Relaxed structures from a DFT study of one N2 molecule in organosilicate glass (SiCOH) with one methyl group to three Si (modelled as Si30C10O55H30)

They can include metastable forms, forms that only their symmetry keeps from distorting, and reference structures, such as a clean host or a free molecule. Many lattices were held, and may come from another functional. Learned potentials proposed many of the starting structures, and made any amorphous part.

A cell of the film with one added N2 (10 C, 30 H, 2 N, 55 O and 30 Si atoms), relaxed in r2SCAN+rVV10:
127
Lattice="12.0529 -0.1665 0.149 -0.1665 11.8521 0.194 0.1479 0.1981 12.4905" pbc="T T T"
O 10.419 0.059 0.249
O 3.82 9.177 0.51
H 2.939 3.959 0.637
C 8.289 9.488 0.562
H 9.366 9.649 0.622
O 4.227 1.16 0.699
Si 2.645 1.536 0.764
Si 8.724 5.379 0.775
H 7.8 10.356 1.009
O 5.603 7.323 1.123
O 6.647 2.1 1.188
H 1.292 3.54 1.155
H 10.205 7.295 1.194
H 8.033 8.618 1.172
C 2.351 3.28 1.265
O 9.312 2.109 1.428
Si 10.126 0.74 1.684
Si 5.454 1.151 1.724
H 2.759 6.365 1.736
Si 4.376 8.224 1.709
O 1.895 0.498 1.798
O 7.968 4.316 1.754
C 9.694 6.543 1.803
Si 7.922 2.731 1.968
O 5.867 11.502 2.144
H 2.642 3.447 2.308
H 10.454 5.963 2.337
C 3.026 7.188 2.405
O 11.488 1.067 2.498
H 9.081 7.058 2.549
H 2.136 7.805 2.562
O 9.034 11.576 2.708
Si 0.74 0.449 2.933
O 4.986 9.133 2.918
N 5.162 4.744 2.955
O 4.909 1.681 3.168
H 11.717 7.712 3.179
H 3.313 6.763 3.371
Si 5.729 10.466 3.393
O 7.78 2.377 3.525
O 0.123 10.782 3.474
O 7.22 10.125 3.941
N 5.442 4.584 4.019
Si 8.608 10.941 4.129
O 1.261 1.166 4.279
C 11.742 7.894 4.255
H 0.689 7.805 4.472
Si 4.949 0.981 4.638
O 9.758 9.927 4.599
O 4.888 11.223 4.571
H 11.022 7.219 4.728
Si 11.366 9.641 4.657
O 8.583 0.317 4.985
Si 7.791 1.738 4.997
O 3.644 1.411 5.444
O 6.256 1.491 5.452
H 6.378 7.847 5.471
H 1.792 3.933 5.599
Si 2.037 1.482 5.671
O 8.535 2.799 5.936
H 6.936 6.23 5.943
H 5.208 6.606 5.957
C 6.203 7.014 6.161
O 11.818 9.964 6.177
C 1.52 3.128 6.289
H 0.433 3.149 6.426
O 1.71 0.352 6.781
H 11.971 6.681 7.059
H 1.984 3.329 7.26
Si 8.941 3.215 7.433
O 9.734 4.622 7.404
H 0.742 5.454 7.635
Si 11.332 10.098 7.706
C 0.047 6.276 7.833
Si 6.341 7.569 7.903
O 3.205 10.317 7.91
O 10.504 11.465 7.913
O 9.894 2.057 8.061
O 7.774 8.316 8.126
O 10.392 8.848 8.083
O 5.17 8.642 8.234
Si 1.923 11.25 8.21
O 8.111 0.08 8.282
O 7.594 3.328 8.315
H 3.659 4.663 8.321
Si 9.648 0.528 8.541
O 0.621 10.301 8.474
Si 10.492 5.468 8.59
H 0.503 6.941 8.573
O 6.214 6.301 8.922
Si 9.169 8.212 8.929
Si 4.464 9.935 8.866
O 5.445 11.224 8.884
H 3.11 6.164 9.082
O 9.526 6.653 9.143
O 2.435 0.283 9.338
C 3.597 5.202 9.272
Si 6.751 11.841 9.591
Si 7.171 3.002 9.849
O 10.69 4.445 9.827
H 2.963 4.62 9.95
Si 5.288 5.44 9.948
O 6.639 1.48 9.966
O 9.845 0.438 10.149
O 5.99 4.005 10.252
O 9.043 9.013 10.33
O 3.954 9.591 10.357
H 1.345 7.99 10.641
O 0.234 0.365 10.654
Si 1.825 0.258 10.838
O 8.484 3.207 10.783
O 7.193 10.887 10.808
Si 9.992 3.728 11.088
Si 10.915 0.861 11.279
O 6.653 8.386 11.255
Si 7.843 9.502 11.333
O 10.958 2.471 11.426
O 5.225 6.211 11.389
H 2.557 7.014 11.496
C 1.961 7.93 11.545
O 2.279 1.521 11.728
Si 3.024 9.429 11.674
O 2.071 10.746 11.786
Si 6.338 7.089 12.169
O 9.916 4.781 12.305
O 7.723 6.28 12.363
H 1.282 7.854 12.401

A cell of the film with one added N2 (10 C, 30 H, 2 N, 55 O and 30 Si atoms), relaxed in r2SCAN+rVV10:
127
Lattice="12.0529 -0.1665 0.149 -0.1665 11.8521 0.194 0.1479 0.1981 12.4905" pbc="T T T"
O 10.355 0.07 0.233
O 3.82 9.141 0.53
H 2.955 3.951 0.61
C 8.297 9.481 0.567
H 9.375 9.632 0.638
O 4.227 1.123 0.685
Si 2.655 1.536 0.782
Si 8.708 5.369 0.752
H 7.812 10.348 1.019
O 5.637 7.299 1.088
O 6.649 2.059 1.172
H 10.19 7.274 1.213
H 8.028 8.605 1.161
C 2.422 3.285 1.298
H 1.362 3.56 1.287
O 9.309 2.131 1.453
H 2.724 6.388 1.643
Si 10.105 0.746 1.677
Si 5.455 1.115 1.711
O 7.913 4.314 1.708
Si 4.407 8.176 1.703
O 1.907 0.506 1.824
C 9.657 6.527 1.807
Si 7.897 2.734 1.96
O 5.862 11.465 2.133
H 2.816 3.456 2.305
H 10.397 5.94 2.361
C 3.108 7.081 2.398
O 11.484 1.047 2.472
H 9.027 7.046 2.537
O 9.016 11.582 2.706
H 2.27 7.676 2.773
Si 0.729 0.439 2.933
O 5.018 9.082 2.915
O 4.911 1.655 3.153
H 3.506 6.487 3.226
H 11.707 7.705 3.172
Si 5.734 10.432 3.386
O 7.74 2.4 3.522
O 0.124 10.766 3.464
O 7.225 10.123 3.952
Si 8.606 10.951 4.132
C 11.72 7.884 4.249
O 1.211 1.15 4.296
H 0.657 7.78 4.481
Si 4.934 0.943 4.618
O 9.762 9.946 4.609
O 4.874 11.186 4.552
H 10.985 7.218 4.712
Si 11.365 9.636 4.654
N 4.574 4.417 4.803
O 8.579 0.336 4.977
Si 7.766 1.745 4.987
O 3.619 1.361 5.415
O 6.235 1.46 5.44
H 1.698 3.914 5.518
H 6.632 8.047 5.516
Si 2.019 1.471 5.669
H 5.242 6.985 5.769
O 8.492 2.818 5.926
N 4.846 4.235 5.866
H 6.891 6.329 5.853
C 6.264 7.193 6.095
O 11.836 9.949 6.172
C 1.521 3.132 6.263
H 0.45 3.123 6.498
O 1.695 0.37 6.809
H 11.972 6.671 7.049
H 2.061 3.392 7.179
Si 8.936 3.222 7.416
O 9.731 4.629 7.388
H 0.739 5.449 7.637
Si 11.332 10.095 7.696
C 0.045 6.272 7.828
Si 6.34 7.607 7.882
O 3.196 10.337 7.938
O 10.491 11.459 7.877
O 9.899 2.058 8.015
O 10.393 8.843 8.072
O 7.769 8.338 8.168
O 5.159 8.658 8.242
Si 1.909 11.265 8.235
O 8.106 0.096 8.268
O 7.604 3.331 8.318
H 3.612 4.607 8.349
Si 9.649 0.534 8.509
O 0.608 10.311 8.483
Si 10.487 5.469 8.582
H 0.499 6.941 8.565
O 6.18 6.289 8.832
Si 9.178 8.217 8.939
Si 4.46 9.949 8.885
O 5.446 11.232 8.902
H 3.085 6.14 9.062
O 9.524 6.654 9.14
C 3.576 5.185 9.277
O 2.416 0.294 9.366
Si 6.76 11.852 9.592
Si 7.175 3.01 9.849
O 10.68 4.44 9.816
Si 5.283 5.446 9.901
O 6.641 1.489 9.967
H 2.962 4.633 9.996
O 9.862 0.45 10.113
O 5.997 4.024 10.233
O 9.082 9.023 10.34
O 3.959 9.599 10.378
H 1.319 8.043 10.642
O 0.225 0.333 10.702
O 8.484 3.205 10.789
O 7.226 10.905 10.805
Si 1.819 0.263 10.873
Si 9.995 3.725 11.084
O 6.677 8.404 11.229
Si 10.903 0.859 11.273
O 5.237 6.244 11.328
Si 7.87 9.515 11.329
O 10.966 2.469 11.415
H 2.52 7.03 11.47
C 1.939 7.955 11.541
Si 3.028 9.432 11.694
O 2.251 1.54 11.756
O 2.102 10.766 11.825
Si 6.36 7.094 12.121
O 9.924 4.772 12.307
O 7.742 6.274 12.298
H 1.265 7.873 12.4

A cell of the film with one added N2 (10 C, 30 H, 2 N, 55 O and 30 Si atoms), relaxed in r2SCAN+rVV10:
127
Lattice="12.0529 -0.1665 0.149 -0.1665 11.8521 0.194 0.1479 0.1981 12.4905" pbc="T T T"
O 10.445 0.096 0.262
O 3.852 9.157 0.535
H 2.951 4.008 0.57
C 8.338 9.522 0.564
H 9.415 9.687 0.622
O 4.267 1.227 0.709
Si 2.681 1.589 0.768
Si 8.787 5.415 0.766
H 7.848 10.392 1.005
H 1.319 3.595 1.136
O 5.696 7.354 1.141
H 10.238 7.366 1.086
O 6.685 2.177 1.194
C 2.382 3.343 1.23
H 8.085 8.655 1.178
O 9.345 2.159 1.433
Si 10.158 0.791 1.692
Si 5.495 1.226 1.734
H 2.813 6.406 1.706
C 9.773 6.617 1.734
Si 4.452 8.231 1.733
O 1.942 0.572 1.832
O 8.033 4.382 1.776
Si 7.964 2.795 1.984
H 10.571 6.069 2.242
O 5.906 11.574 2.151
H 2.695 3.539 2.26
C 3.176 7.123 2.449
O 11.524 1.121 2.499
H 9.181 7.134 2.495
O 9.068 11.63 2.722
H 2.322 7.701 2.812
O 5.04 9.184 2.918
Si 0.775 0.518 2.956
H 11.783 7.789 3.145
O 4.952 1.766 3.176
H 3.587 6.556 3.291
Si 5.763 10.529 3.393
O 7.808 2.424 3.535
O 0.165 10.85 3.497
N 10.806 3.821 3.88
O 7.25 10.19 3.955
N 11.787 4.286 4.122
Si 8.643 10.996 4.142
C 11.775 7.949 4.225
O 1.27 1.247 4.309
H 0.704 7.839 4.472
Si 4.977 1.045 4.637
O 9.794 9.98 4.607
O 4.905 11.287 4.558
H 11.032 7.274 4.663
Si 11.402 9.691 4.657
O 8.622 0.371 5.001
Si 7.821 1.787 5.006
O 3.671 1.471 5.442
O 6.286 1.536 5.461
H 6.373 7.786 5.475
Si 2.069 1.507 5.704
H 1.865 3.963 5.821
O 8.551 2.848 5.954
H 6.961 6.189 5.971
H 5.226 6.542 6.004
C 6.22 6.966 6.184
O 11.857 9.981 6.182
C 1.557 3.109 6.431
H 0.468 3.144 6.545
O 1.775 0.322 6.768
H 12.013 6.661 7.033
H 1.998 3.213 7.428
Si 8.973 3.246 7.449
O 9.776 4.647 7.413
H 0.795 5.47 7.66
Si 11.366 10.114 7.709
C 0.093 6.291 7.829
Si 6.377 7.556 7.916
O 3.241 10.3 7.946
O 10.546 11.488 7.917
O 9.924 2.077 8.061
O 7.815 8.299 8.118
O 10.42 8.866 8.075
O 5.217 8.642 8.245
Si 1.963 11.244 8.221
O 8.151 0.095 8.291
O 7.634 3.365 8.343
H 3.696 4.626 8.386
Si 9.688 0.548 8.545
H 0.541 6.987 8.544
O 0.652 10.307 8.482
Si 10.541 5.488 8.599
Si 9.207 8.224 8.93
Si 4.512 9.93 8.888
O 5.485 11.227 8.896
O 6.253 6.302 8.952
H 3.152 6.15 9.107
O 9.582 6.672 9.164
O 2.462 0.293 9.343
C 3.639 5.193 9.322
Si 6.789 11.858 9.598
O 10.737 4.455 9.829
Si 7.219 3.019 9.874
O 6.675 1.498 9.966
H 3.007 4.63 10.016
Si 5.332 5.448 9.987
O 9.895 0.46 10.152
O 6.045 4.021 10.302
O 9.079 9.041 10.32
O 4.016 9.584 10.383
O 0.275 0.353 10.686
H 1.37 8.016 10.652
O 8.541 3.204 10.798
O 7.234 10.915 10.821
Si 1.869 0.264 10.853
Si 10.047 3.738 11.094
Si 10.96 0.875 11.289
O 6.702 8.41 11.258
Si 7.889 9.529 11.336
O 11.024 2.486 11.425
O 5.269 6.237 11.419
H 2.576 7.023 11.497
C 1.99 7.945 11.553
O 2.317 1.534 11.737
Si 3.072 9.428 11.692
O 2.138 10.759 11.8
Si 6.4 7.114 12.176
O 9.971 4.792 12.309
O 7.783 6.296 12.34
H 1.315 7.871 12.412

A cell of the film with one added N2 (10 C, 30 H, 2 N, 55 O and 30 Si atoms), relaxed in r2SCAN+rVV10:
127
Lattice="12.0529 -0.1665 0.149 -0.1665 11.8521 0.194 0.1479 0.1981 12.4905" pbc="T T T"
O 10.431 0.09 0.256
O 3.858 9.155 0.528
H 2.918 4.004 0.569
C 8.32 9.525 0.581
H 9.397 9.679 0.65
O 4.276 1.234 0.712
Si 2.687 1.581 0.77
Si 8.791 5.418 0.764
H 7.835 10.403 1.011
O 5.687 7.344 1.145
H 10.229 7.38 1.052
O 6.692 2.192 1.194
C 2.369 3.331 1.237
H 1.302 3.567 1.159
H 8.051 8.665 1.2
O 9.352 2.157 1.439
Si 10.16 0.784 1.689
Si 5.504 1.239 1.736
H 2.798 6.42 1.733
C 9.787 6.627 1.711
Si 4.452 8.235 1.732
O 1.953 0.554 1.828
O 8.052 4.387 1.79
Si 7.973 2.799 1.988
H 10.602 6.085 2.198
O 5.92 11.589 2.154
H 2.693 3.533 2.264
O 11.536 1.107 2.484
C 3.169 7.146 2.464
H 9.21 7.139 2.487
O 9.075 11.627 2.727
H 2.32 7.737 2.819
Si 0.781 0.502 2.948
O 5.05 9.194 2.906
H 11.776 7.782 3.149
O 4.956 1.776 3.176
H 3.575 6.59 3.315
Si 5.768 10.538 3.391
O 7.809 2.422 3.536
O 0.166 10.836 3.495
N 10.845 3.786 3.904
N 11.833 4.287 4
O 7.25 10.197 3.962
Si 8.646 10.999 4.149
C 11.764 7.94 4.229
O 1.272 1.233 4.302
H 0.692 7.825 4.478
Si 4.976 1.05 4.635
O 9.794 9.981 4.616
O 4.9 11.292 4.551
H 11.018 7.267 4.663
Si 11.4 9.684 4.661
O 8.627 0.376 5.006
Si 7.82 1.788 5.009
O 3.669 1.477 5.438
O 6.285 1.533 5.462
H 6.406 7.794 5.482
Si 2.066 1.508 5.696
H 1.811 3.96 5.762
O 8.542 2.855 5.955
H 7.013 6.205 5.983
H 5.272 6.53 5.992
C 6.255 6.97 6.187
O 11.859 9.971 6.186
C 1.542 3.115 6.403
H 0.457 3.127 6.551
O 1.776 0.331 6.769
H 12.001 6.672 7.04
Si 8.966 3.249 7.45
H 2.012 3.256 7.382
O 9.765 4.653 7.415
H 0.784 5.47 7.648
Si 11.365 10.117 7.712
C 0.085 6.292 7.829
Si 6.382 7.558 7.922
O 3.24 10.304 7.939
O 10.543 11.492 7.904
O 9.92 2.08 8.057
O 7.812 8.312 8.145
O 10.419 8.873 8.092
O 5.211 8.636 8.235
Si 1.963 11.249 8.22
O 8.148 0.096 8.292
O 7.628 3.361 8.346
H 3.699 4.644 8.371
Si 9.686 0.549 8.539
H 0.539 6.979 8.549
O 0.651 10.316 8.485
Si 10.534 5.489 8.602
Si 9.208 8.229 8.948
Si 4.509 9.924 8.882
O 5.486 11.217 8.9
O 6.251 6.3 8.953
H 3.141 6.145 9.126
O 9.58 6.675 9.172
O 2.466 0.294 9.344
C 3.638 5.188 9.319
Si 6.788 11.853 9.6
O 10.73 4.45 9.826
Si 7.212 3.013 9.877
O 6.665 1.493 9.969
H 3.013 4.604 10.002
Si 5.329 5.445 9.987
O 9.902 0.457 10.143
O 6.041 4.017 10.305
O 9.085 9.036 10.345
O 4.007 9.571 10.374
O 0.28 0.355 10.694
H 1.361 8.006 10.666
O 8.537 3.195 10.799
O 7.238 10.913 10.823
Si 1.874 0.263 10.854
Si 10.043 3.732 11.092
Si 10.96 0.872 11.287
O 6.699 8.408 11.266
Si 7.886 9.527 11.348
O 11.022 2.483 11.426
O 5.265 6.235 11.418
H 2.571 7.016 11.511
C 1.986 7.94 11.564
O 2.333 1.53 11.735
Si 3.07 9.423 11.689
O 2.139 10.755 11.798
Si 6.394 7.109 12.18
O 9.968 4.788 12.305
O 7.777 6.288 12.345
H 1.316 7.872 12.428

A cell of the film with one added N2 (10 C, 30 H, 2 N, 55 O and 30 Si atoms), relaxed in r2SCAN+rVV10:
127
Lattice="11.9381 -0.1924 -0.2767 -0.1928 12.2302 -0.2485 -0.2786 -0.251 11.684" pbc="T T T"
Si 3.568 7.672 -0.199
C 9.138 9.73 -0.226
O 3.02 9.194 -0.086
O 5.828 3.099 0.019
O 1.298 11.144 -0.008
O 3.385 4.158 0.074
O 0.794 4.564 0.105
O 2.413 6.617 0.188
Si 7.437 10.226 0.239
H 0.049 1.564 0.335
Si 4.263 2.818 0.327
Si 2.212 5.085 0.711
O 10.352 5.08 0.702
H 9.778 9.758 0.658
O 7.754 4.701 0.821
O 4.831 7.42 0.758
O 7.42 11.652 1.045
H 1.494 2.049 1.228
C 0.598 1.425 1.27
O 6.812 9.116 1.251
Si 0.867 11.912 1.349
H 11.704 7.684 1.605
H 9.489 2.196 1.681
Si 9.131 4.64 1.681
O 11.573 10.867 1.719
O 4.15 2.478 1.932
Si 5.79 8.042 1.877
H -0.019 1.799 2.093
H 1.412 8.435 2.233
C 9.449 2.994 2.431
C 2.209 5.015 2.55
O 6.619 6.841 2.538
O 2.067 11.882 2.476
Si 6.865 -0.113 2.639
O 6.488 1.447 2.556
C 0.401 8.339 2.646
O 5.287 11.291 2.62
H 2.077 3.988 2.904
O 8.982 5.746 2.875
Si 11.674 9.769 2.919
H 10.404 3.003 2.968
H 3.155 5.392 2.956
H 1.399 5.627 2.959
O 4.864 8.723 3.021
Si 5.247 2.329 3.1
H 8.665 2.731 3.148
O 5.864 3.762 3.54
H 0.46 7.663 3.507
O 10.16 9.618 3.465
Si 7.772 6.529 3.612
Si 4.854 10.172 3.719
O 7.617 11.868 3.689
Si 2.095 11.422 4.037
O 8.329 7.889 4.259
O 3.385 10.475 4.286
O 0.727 10.61 4.342
O 4.591 1.666 4.424
Si 9.394 8.998 4.733
O 7.115 5.665 4.814
O 5.961 10.215 4.915
Si 6.253 4.323 5.007
N 11.066 0.769 5.08
Si 7.315 11.107 5.086
H 10.191 5.261 5.168
O 2.421 0.471 5.284
O 8.577 10.186 5.462
Si 3.725 1.309 5.745
O 10.479 8.371 5.731
O 7.186 3.21 5.777
O 4.871 4.625 5.813
N 10.945 0.532 6.159
C 10.136 5.553 6.221
O 7.267 -0.064 6.527
O 3.282 2.652 6.534
H 9.081 5.659 6.494
O 0.707 7.114 6.456
Si 11.049 7.107 6.558
O 4.634 0.391 6.723
H 10.55 4.732 6.819
O 2.398 5.097 6.846
Si 3.726 4.17 6.88
H 7.416 9.028 7.275
Si 7.397 3.079 7.388
Si 1.875 6.529 7.415
Si 6.053 0.402 7.5
O 3.167 7.516 7.458
O 6.382 1.927 7.939
O 6.991 4.539 7.947
O 8.881 2.761 7.956
O 10.945 7.511 8.137
H 8.494 10.044 8.239
O 5.597 6.691 8.28
C 7.63 9.378 8.288
H 2.203 9.694 8.336
O 4.391 4.32 8.362
O 5.802 11.648 8.523
Si 4.345 7.69 8.56
O 4.837 9.213 8.567
Si 5.743 5.152 8.761
H 1.178 11.052 8.797
O 1.214 6.429 8.91
H 7.915 8.495 8.87
Si 6.115 10.121 9.017
C 2.024 10.432 9.122
H 2.903 11.076 9.182
H 10.471 0.471 9.418
H 8.727 0.172 9.467
Si 9.161 2.553 9.573
Si -0.026 7.234 9.63
C 9.534 0.783 9.888
H 3.667 1.423 9.907
O 3.757 7.191 9.968
O 10.359 3.532 10.058
O 6.076 5.013 10.332
O 11.098 6.056 10.327
O 7.801 2.974 10.363
O 0.428 8.536 10.468
O 6.174 10.139 10.638
Si 1.558 9.691 10.739
H 9.309 10.139 10.71
H 9.585 0.568 10.96
H 2.385 0.94 11.026
C 3.449 1.172 10.952
Si 10.991 4.628 11.071
H 8.873 8.458 11.06
H 4.02 0.27 11.203
Si 6.73 3.821 11.229

A cell of the film with one added N2 (10 C, 30 H, 2 N, 55 O and 30 Si atoms), relaxed in r2SCAN+rVV10:
127
Lattice="11.9381 -0.1924 -0.2767 -0.1928 12.2302 -0.2485 -0.2786 -0.251 11.684" pbc="T T T"
Si 3.57 7.626 -0.219
C 9.124 9.669 -0.215
O 3.009 9.14 -0.083
O 3.319 4.051 0.045
O 1.283 11.086 -0.006
O 5.811 3.126 0.051
O 0.758 4.54 0.144
O 2.422 6.55 0.127
H 0.142 1.514 0.18
Si 7.427 10.185 0.24
Si 4.262 2.77 0.354
Si 2.203 5.037 0.696
O 10.321 5.123 0.681
H 9.752 9.675 0.679
O 7.726 4.749 0.819
O 4.817 7.367 0.758
O 7.425 11.613 1.043
C 0.602 1.405 1.166
H 1.494 2.035 1.189
O 6.786 9.08 1.247
Si 0.851 11.901 1.321
H 11.846 1.608 1.638
H 9.445 2.229 1.629
H 11.691 7.719 1.571
Si 9.11 4.673 1.666
O 11.543 10.894 1.712
Si 5.76 8.013 1.879
O 4.149 2.479 1.968
H 1.398 8.463 2.22
C 9.433 3.016 2.392
O 6.491 1.426 2.527
C 2.26 5.02 2.535
O 2.046 11.893 2.453
Si 6.86 -0.135 2.626
O 6.581 6.824 2.571
C 0.382 8.364 2.622
O 5.277 11.276 2.6
H 10.402 3.011 2.904
H 2.077 4.015 2.927
H 3.242 5.347 2.897
O 8.975 5.77 2.867
Si 11.652 9.79 2.908
H 1.506 5.695 2.952
O 4.822 8.713 3.001
Si 5.271 2.313 3.11
H 8.664 2.75 3.124
O 5.908 3.738 3.545
H 0.431 7.679 3.477
O 10.142 9.627 3.459
Si 7.761 6.532 3.62
Si 4.833 10.163 3.7
O 7.601 11.855 3.685
Si 2.08 11.435 4.016
O 8.305 7.902 4.252
O 3.366 10.483 4.265
O 0.708 10.632 4.327
O 4.638 1.639 4.441
Si 9.379 9.002 4.727
O 7.144 5.65 4.829
O 5.942 10.197 4.895
Si 6.283 4.306 5.014
H 10.218 5.238 5.138
Si 7.293 11.094 5.081
O 2.421 0.487 5.255
O 8.561 10.183 5.466
Si 3.731 1.302 5.739
O 10.467 8.359 5.712
O 7.21 3.194 5.792
O 4.895 4.613 5.802
C 10.167 5.529 6.192
O 0.716 7.126 6.424
O 7.232 -0.081 6.521
O 3.289 2.655 6.51
H 9.113 5.615 6.474
Si 11.057 7.097 6.528
O 4.602 0.377 6.745
H 10.603 4.716 6.786
O 2.415 5.11 6.787
Si 3.732 4.172 6.855
H 7.438 9.034 7.28
Si 7.396 3.058 7.404
Si 1.885 6.53 7.376
O 3.175 7.518 7.438
Si 6.032 0.389 7.506
O 6.363 1.916 7.94
O 8.869 2.723 7.991
O 6.991 4.52 7.96
O 10.95 7.491 8.11
O 4.38 4.326 8.344
O 5.605 6.685 8.25
C 7.642 9.381 8.296
H 2.206 9.675 8.333
H 8.503 10.053 8.256
Si 4.355 7.684 8.537
O 4.847 9.206 8.547
O 5.797 11.641 8.535
Si 5.735 5.149 8.749
H 1.201 11.041 8.819
N 1.28 2.91 8.919
O 1.226 6.412 8.869
H 7.927 8.497 8.875
Si 6.118 10.112 9.016
N 0.808 1.914 9.066
C 2.036 10.402 9.132
H 2.926 11.031 9.206
H 10.342 0.38 9.486
H 8.584 0.169 9.597
Si 9.124 2.526 9.614
Si -0.02 7.2 9.596
O 3.777 7.182 9.949
C 9.435 0.752 9.97
H 3.772 1.265 9.978
O 10.341 3.484 10.093
O 6.04 5.024 10.327
O 11.105 6.006 10.276
O 7.769 2.994 10.381
O 0.427 8.493 10.452
O 6.168 10.114 10.638
Si 1.555 9.644 10.737
H 9.315 10.082 10.738
H 9.509 0.569 11.048
C 3.552 1.05 11.03
H 2.505 0.75 11.1
Si 10.972 4.611 11.071
H 8.848 8.402 11.059
Si 6.7 3.849 11.24
H 4.178 0.201 11.33

A cell of the film with one added N2 (10 C, 30 H, 2 N, 55 O and 30 Si atoms), relaxed in r2SCAN+rVV10:
127
Lattice="11.9381 -0.1924 -0.2767 -0.1928 12.2302 -0.2485 -0.2786 -0.251 11.684" pbc="T T T"
Si 3.571 7.667 -0.207
C 9.141 9.731 -0.238
O 3.024 9.189 -0.096
O 5.824 3.086 -0.013
O 1.303 11.14 -0.019
O 3.382 4.153 0.061
O 0.792 4.566 0.095
O 2.416 6.613 0.183
Si 7.44 10.224 0.229
H 0.087 1.568 0.304
Si 4.261 2.812 0.31
H 9.782 9.759 0.646
Si 2.211 5.08 0.701
O 10.339 5.07 0.677
O 4.835 7.417 0.749
O 7.745 4.678 0.82
O 7.425 11.65 1.036
H 1.51 2.05 1.231
O 6.817 9.113 1.241
C 0.612 1.426 1.251
Si 0.875 11.912 1.335
H 11.73 7.7 1.58
H 9.481 2.183 1.676
Si 9.13 4.627 1.669
O 11.577 10.875 1.708
O 4.159 2.478 1.917
Si 5.795 8.039 1.867
H -0.024 1.801 2.059
H 1.433 8.445 2.241
C 9.461 2.985 2.423
O 6.497 1.448 2.543
C 2.207 5.003 2.54
O 6.623 6.837 2.527
O 2.075 11.881 2.462
Si 6.871 -0.112 2.63
C 0.415 8.349 2.635
O 5.292 11.293 2.612
H 10.425 2.996 2.941
H 2.057 3.977 2.89
H 3.16 5.361 2.948
O 8.984 5.736 2.861
Si 11.68 9.775 2.908
H 1.408 5.626 2.954
O 4.871 8.723 3.011
Si 5.256 2.331 3.086
H 8.689 2.731 3.156
O 10.165 9.616 3.449
O 5.869 3.765 3.527
H 0.457 7.667 3.493
Si 7.778 6.524 3.598
Si 4.86 10.172 3.709
O 7.622 11.868 3.68
Si 2.101 11.424 4.025
O 8.337 7.885 4.24
O 3.388 10.472 4.274
O 0.727 10.623 4.332
O 4.6 1.668 4.41
Si 9.401 8.993 4.716
O 7.122 5.665 4.805
O 5.966 10.215 4.904
Si 6.257 4.323 4.996
Si 7.323 11.104 5.077
H 10.22 5.22 5.185
O 2.431 0.473 5.269
O 8.584 10.179 5.45
N 11.677 2.015 5.602
Si 3.737 1.308 5.731
O 10.487 8.361 5.711
O 7.188 3.206 5.764
O 4.876 4.625 5.803
C 10.138 5.546 6.227
O 0.712 7.105 6.445
O 7.277 -0.072 6.522
O 3.296 2.648 6.526
H 9.077 5.668 6.467
Si 11.055 7.102 6.546
N 11.585 1.499 6.582
O 4.644 0.385 6.705
O 2.401 5.088 6.841
Si 3.734 4.167 6.872
H 10.528 4.743 6.863
H 7.419 9.029 7.267
Si 7.401 3.074 7.375
Si 1.878 6.521 7.406
Si 6.059 0.397 7.49
O 3.172 7.506 7.45
O 6.385 1.924 7.927
O 8.884 2.753 7.941
O 6.998 4.535 7.935
O 10.953 7.517 8.124
H 8.496 10.041 8.237
O 5.604 6.689 8.273
C 7.631 9.376 8.281
H 2.195 9.691 8.322
O 4.399 4.319 8.353
O 5.801 11.645 8.514
Si 4.349 7.684 8.552
O 4.838 9.209 8.56
Si 5.752 5.149 8.751
H 1.189 11.06 8.795
O 1.216 6.424 8.9
H 7.913 8.491 8.861
Si 6.115 10.118 9.009
C 2.029 10.428 9.111
H 2.917 11.06 9.169
H 10.489 0.475 9.407
H 8.745 0.164 9.458
Si 9.169 2.548 9.559
Si -0.023 7.233 9.618
C 9.549 0.78 9.877
H 3.652 1.41 9.896
O 10.369 3.532 10.031
O 3.76 7.184 9.96
O 6.087 5.009 10.322
O 11.096 6.056 10.313
O 7.812 2.969 10.354
O 0.433 8.532 10.46
O 6.175 10.138 10.63
Si 1.563 9.686 10.729
H 9.31 10.142 10.7
C 3.437 1.163 10.943
H 9.603 0.568 10.95
H 2.372 0.937 11.021
H 8.878 8.46 11.047
Si 10.99 4.625 11.053
H 4.004 0.26 11.196
Si 6.733 3.81 11.217
